Relaxed crystal structures

Cr2N (P-3m1), relaxed in PBEsol:
{"group": "P-3m1", "cell": {"a": 2.755, "c": 4.343}, "sites": [["Cr", "2d", "1/3", "2/3", 0.2564], ["N", "1a", 0, 0, 0]]}

Cr3RhN (P-4m2), relaxed in PBEsol:
{"group": "P-4m2", "cell": {"a": 3.763, "c": 3.802}, "sites": [["Cr", "1a", 0, 0, 0], ["Cr", "2g", 0, 0.5, 0.4665], ["Rh", "1b", 0.5, 0.5, 0], ["N", "1d", 0, 0, 0.5]]}

Cr3IrN (P-4m2), relaxed in PBEsol:
{"group": "P-4m2", "cell": {"a": 3.763, "c": 3.808}, "sites": [["Cr", "1a", 0, 0, 0], ["Cr", "2g", 0, 0.5, 0.4624], ["Ir", "1b", 0.5, 0.5, 0], ["N", "1d", 0, 0, 0.5]]}
